Relaxed structures: I4/mmm In(101) on P6/mmm YB2(10-10)

4 cells of In(101) on 3 of YB2(10-10), with [11-1] along [1-210]; the film is strained by +1.0% and −0.9% in the plane and +0.1% along its normal. The learned potential PET-MAD placed the film on the substrate, for up to three pairs of terminations. DFT then relaxed up to 6 Å on each side of the interface, with the rest of the substrate held and the rest of the film rigid, and the same atoms of each slab alone.

The interface (30 B, 20 In and 15 Y atoms), relaxed in r2SCAN+rVV10:
65
Lattice="3.2958 0 0 0 11.58 0 0 0 40.32" pbc="T T F"
Y 1.649 0.006 7.357
Y 1.649 3.866 7.357
Y 1.649 7.726 7.357
B 0 1.928 8.446
B 0 5.788 8.446
B 0 9.648 8.446
B 1.649 1.929 9.312
B 1.649 5.788 9.312
B 1.649 9.649 9.312
Y 0.002 3.858 10.26
Y 0.002 7.718 10.26
Y 0.002 11.578 10.26
B 1.648 1.929 11.258
B 1.648 5.789 11.258
B 1.648 9.649 11.258
B 3.295 1.928 12.187
B 3.295 5.788 12.187
B 3.295 9.648 12.187
Y 1.648 0 13.136
Y 1.648 3.86 13.136
Y 1.648 7.72 13.136
B 0 1.93 14.087
B 0 5.79 14.087
B 0 9.65 14.087
B 1.648 1.93 15.039
B 1.648 5.79 15.039
B 1.648 9.65 15.039
Y 0.001 3.87 15.986
Y 0 7.718 16.003
Y 3.295 11.567 15.988
B 1.648 1.929 16.884
B 1.651 5.805 16.95
B 1.644 9.629 16.945
B 3.295 1.929 17.819
B 0.009 5.81 17.878
B 3.286 9.623 17.875
Y 1.643 0.03 18.825
Y 1.653 3.818 18.831
Y 1.648 7.715 18.98
B 0 1.925 19.669
B 0.016 5.721 19.727
B 3.28 9.707 19.717
B 1.648 1.92 20.435
B 1.679 5.628 20.518
B 1.613 9.799 20.512
In 1.571 0.243 22.06
In 1.714 3.589 22.079
In 3.238 9.129 22.244
In 0.058 6.296 22.256
In 3.177 0.342 24.719
In 0.067 3.37 24.741
In 0.844 6.269 25.27
In 2.42 9.038 25.254
In 0.765 2.721 27.904
In 2.413 5.617 27.904
In 0.765 8.511 27.904
In 2.413 11.406 27.904
In 2.436 1.76 30.533
In 0.788 4.655 30.533
In 2.436 7.55 30.533
In 0.788 10.445 30.533
In 0.807 0.805 33.239
In 2.455 3.7 33.239
In 0.807 6.595 33.239
In 2.455 9.49 33.239

The slab of P6/mmm YB2(10-10) alone (30 B and 15 Y atoms), relaxed in r2SCAN+rVV10:
45
Lattice="3.2958 0 0 0 11.58 0 0 0 26.88" pbc="T T F"
Y 1.649 0.006 6.944
Y 1.649 3.866 6.944
Y 1.649 7.726 6.944
B 0 1.928 8.033
B 0 5.788 8.033
B 0 9.648 8.033
B 1.649 1.929 8.899
B 1.649 5.788 8.899
B 1.649 9.649 8.899
Y 0.002 3.858 9.848
Y 0.002 7.718 9.848
Y 0.002 11.578 9.848
B 1.648 1.929 10.845
B 1.648 5.789 10.845
B 1.648 9.649 10.845
B 3.295 1.928 11.774
B 3.295 5.788 11.774
B 3.295 9.648 11.774
Y 1.648 0 12.723
Y 1.648 3.86 12.723
Y 1.648 7.72 12.723
B 0 1.93 13.674
B 0 5.79 13.674
B 0 9.65 13.674
B 1.648 1.93 14.626
B 1.648 5.79 14.626
B 1.648 9.65 14.626
Y 0 0 15.58
Y 0 3.86 15.58
Y 0 7.72 15.58
B 1.648 1.93 16.518
B 1.648 5.79 16.518
B 1.648 9.65 16.518
B 0 1.93 17.431
B 0 5.79 17.431
B 0 9.65 17.431
Y 1.648 0 18.411
Y 1.648 3.86 18.411
Y 1.648 7.72 18.412
B 3.295 1.93 19.449
B 3.295 9.65 19.45
B 3.295 5.79 19.45
B 1.646 1.93 19.911
B 1.646 5.79 19.912
B 1.646 9.65 19.912

The strained slab of I4/mmm In(101) alone (20 In atoms), relaxed in r2SCAN+rVV10:
20
Lattice="3.2958 0 0 0 11.58 0 0 0 24" pbc="T T F"
In 2.414 1.429 6.694
In 0.776 4.324 6.7
In 2.428 7.219 6.705
In 0.758 10.115 6.703
In 0.759 0.404 9.418
In 2.416 3.296 9.418
In 0.77 6.19 9.421
In 2.408 9.087 9.422
In 0.768 2.337 11.994
In 2.416 5.232 11.994
In 0.768 8.127 11.994
In 2.416 11.022 11.994
In 2.438 1.376 14.623
In 0.79 4.271 14.623
In 2.438 7.166 14.623
In 0.79 10.061 14.623
In 0.81 0.421 17.328
In 2.458 3.316 17.328
In 0.81 6.211 17.328
In 2.458 9.106 17.328

The interface (30 B, 20 In and 15 Y atoms), relaxed in r2SCAN+rVV10:
65
Lattice="3.2958 0 0 0 11.58 0 0 0 40.32" pbc="T T F"
B 1.648 1.94 7.389
B 1.648 5.8 7.389
B 1.648 9.66 7.389
Y 0 0.006 7.644
Y 0 3.866 7.644
Y 0 7.726 7.644
B 1.647 1.931 9.028
B 1.647 5.791 9.028
B 1.647 9.651 9.028
B 3.295 1.93 9.921
B 3.295 5.79 9.921
B 3.295 9.65 9.921
Y 1.649 0 10.792
Y 1.649 3.86 10.792
Y 1.649 7.72 10.792
B 0.001 1.93 11.797
B 0.001 5.79 11.797
B 0.001 9.65 11.797
B 1.648 1.93 12.73
B 1.648 5.79 12.73
B 1.648 9.65 12.73
Y 0 0 13.681
Y 0 3.86 13.681
Y 0 7.72 13.681
B 1.648 1.93 14.632
B 1.648 5.79 14.632
B 1.648 9.65 14.632
B 0 1.933 15.576
B 3.295 5.79 15.578
B 0 9.646 15.575
Y 1.648 -0.001 16.534
Y 1.648 3.861 16.558
Y 1.648 7.719 16.557
B 0 1.926 17.465
B 0 5.79 17.489
B 0 9.653 17.463
B 1.648 1.919 18.419
B 1.647 5.79 18.438
B 1.648 9.66 18.416
Y 0 -0.001 19.438
Y 3.295 3.821 19.496
Y 3.295 7.76 19.496
B 1.647 1.892 20.143
B 1.647 5.792 20.131
B 1.647 9.687 20.14
In 3.293 5.791 21.989
In 1.648 0.009 22.051
In 1.647 3.102 22.169
In 1.644 8.495 22.17
In 3.289 11.569 24.766
In 3.293 5.8 24.984
In 1.623 2.859 25.086
In 1.649 8.738 25.095
In 3.27 1.911 27.735
In 1.622 4.806 27.735
In 3.27 7.701 27.735
In 1.622 10.596 27.735
In 1.645 0.949 30.364
In 3.292 3.844 30.364
In 1.645 6.739 30.364
In 3.292 9.634 30.364
In 1.665 2.889 33.069
In 0.017 5.784 33.069
In 1.665 8.679 33.069
In 0.017 11.574 33.069

The slab of P6/mmm YB2(10-10) alone (30 B and 15 Y atoms), relaxed in r2SCAN+rVV10:
45
Lattice="3.2958 0 0 0 11.58 0 0 0 25.6" pbc="T T F"
B 1.648 1.94 6.506
B 1.648 5.8 6.506
B 1.648 9.66 6.506
Y 0 0.006 6.761
Y 0 3.866 6.761
Y 0 7.726 6.761
B 1.647 1.931 8.145
B 1.647 5.791 8.145
B 1.647 9.651 8.145
B 3.295 1.93 9.038
B 3.295 5.79 9.038
B 3.295 9.65 9.038
Y 1.649 0 9.909
Y 1.649 3.86 9.909
Y 1.649 7.72 9.909
B 0.001 1.93 10.914
B 0.001 5.79 10.914
B 0.001 9.65 10.914
B 1.648 1.93 11.847
B 1.648 5.79 11.847
B 1.648 9.65 11.847
Y 0 0 12.798
Y 0 3.86 12.798
Y 0 7.72 12.798
B 1.648 1.93 13.75
B 1.648 5.79 13.75
B 1.648 9.65 13.75
B 0 1.931 14.682
B 0 5.79 14.682
B 0 9.65 14.682
Y 1.647 3.854 15.682
Y 1.647 7.714 15.682
Y 1.647 11.574 15.683
B 0 1.928 16.564
B 0 5.788 16.564
B 0 9.649 16.564
B 1.648 1.923 17.46
B 1.648 5.783 17.46
B 1.648 9.641 17.46
Y 3.295 0.006 18.857
Y 3.295 3.866 18.859
Y 3.295 7.726 18.859
B 1.648 1.936 19.09
B 1.648 5.796 19.089
B 1.648 9.656 19.09

The interface (30 B, 20 In and 15 Y atoms), relaxed in r2SCAN+rVV10:
65
Lattice="3.2958 0 0 0 11.58 0 0 0 40.32" pbc="T T F"
B 0.002 1.93 7.067
B 0.002 5.79 7.067
B 0.002 9.65 7.067
B 1.649 1.93 7.523
B 1.649 5.79 7.523
B 1.649 9.65 7.523
Y 0.005 0.001 8.557
Y 0.005 3.861 8.557
Y 0.005 7.721 8.557
B 1.649 1.929 9.558
B 1.649 5.789 9.558
B 1.649 9.649 9.558
B 3.295 1.93 10.477
B 3.295 5.79 10.477
B 3.295 9.65 10.477
Y 1.649 0 11.417
Y 1.649 3.86 11.417
Y 1.649 7.72 11.417
B 0 1.93 12.369
B 0 5.79 12.369
B 0 9.65 12.369
B 1.648 1.93 13.32
B 1.648 5.79 13.32
B 1.648 9.65 13.32
Y 0 0 14.272
Y 0 3.86 14.272
Y 0 7.72 14.272
B 1.648 1.913 15.229
B 1.648 5.793 15.203
B 1.648 9.664 15.247
B 0 5.79 16.125
B 0 1.915 16.158
B 0 9.665 16.175
Y 1.648 3.834 17.105
Y 1.648 7.748 17.128
Y 1.648 11.573 17.189
B 0 5.775 17.962
B 0 1.941 18.089
B 0 9.654 18.168
B 1.648 5.77 18.786
B 1.648 1.941 18.905
B 1.648 9.646 18.974
Y 0 3.962 19.997
Y 0 7.549 19.977
Y 0.001 0.114 20.197
In 1.649 9.238 21.947
In 1.648 2.768 22.401
In 1.648 5.956 22.363
In 1.66 0.118 23.337
In 0.012 5.042 25.033
In 1.663 7.814 25.195
In 1.663 2.334 25.472
In 0.016 10.52 25.499
In 0.024 1.148 27.982
In 1.672 4.043 27.982
In 0.024 6.938 27.982
In 1.672 9.833 27.982
In 1.694 0.187 30.611
In 0.046 3.082 30.611
In 1.694 5.977 30.611
In 0.046 8.872 30.611
In 1.714 2.127 33.316
In 0.066 5.022 33.316
In 1.714 7.917 33.316
In 0.066 10.812 33.316

The slab of P6/mmm YB2(10-10) alone (30 B and 15 Y atoms), relaxed in r2SCAN+rVV10:
45
Lattice="3.2958 0 0 0 11.58 0 0 0 26.88" pbc="T T F"
B 0.002 1.93 6.948
B 0.002 5.79 6.948
B 0.002 9.65 6.948
B 1.649 1.93 7.405
B 1.649 5.79 7.405
B 1.649 9.65 7.405
Y 0.005 0.001 8.439
Y 0.005 3.861 8.439
Y 0.005 7.721 8.439
B 1.649 1.929 9.44
B 1.649 5.789 9.44
B 1.649 9.649 9.44
B 3.295 1.93 10.359
B 3.295 5.79 10.359
B 3.295 9.65 10.359
Y 1.649 0 11.299
Y 1.649 3.86 11.299
Y 1.649 7.72 11.299
B 0 1.93 12.251
B 0 5.79 12.251
B 0 9.65 12.251
B 1.648 1.93 13.202
B 1.648 5.79 13.202
B 1.648 9.65 13.202
Y 0 0 14.153
Y 0 3.86 14.153
Y 0 7.72 14.153
B 1.648 1.93 15.113
B 1.648 5.79 15.113
B 1.648 9.65 15.113
B 0 1.93 16.045
B 0 5.79 16.045
B 0 9.65 16.045
Y 1.647 0 17.029
Y 1.647 3.86 17.029
Y 1.647 7.72 17.029
B 0 1.93 17.955
B 0 5.79 17.955
B 0 9.65 17.955
B 1.648 1.93 18.824
B 1.648 5.79 18.824
B 1.648 9.65 18.824
Y 0 0.001 19.865
Y 0 3.861 19.865
Y 0 7.721 19.865
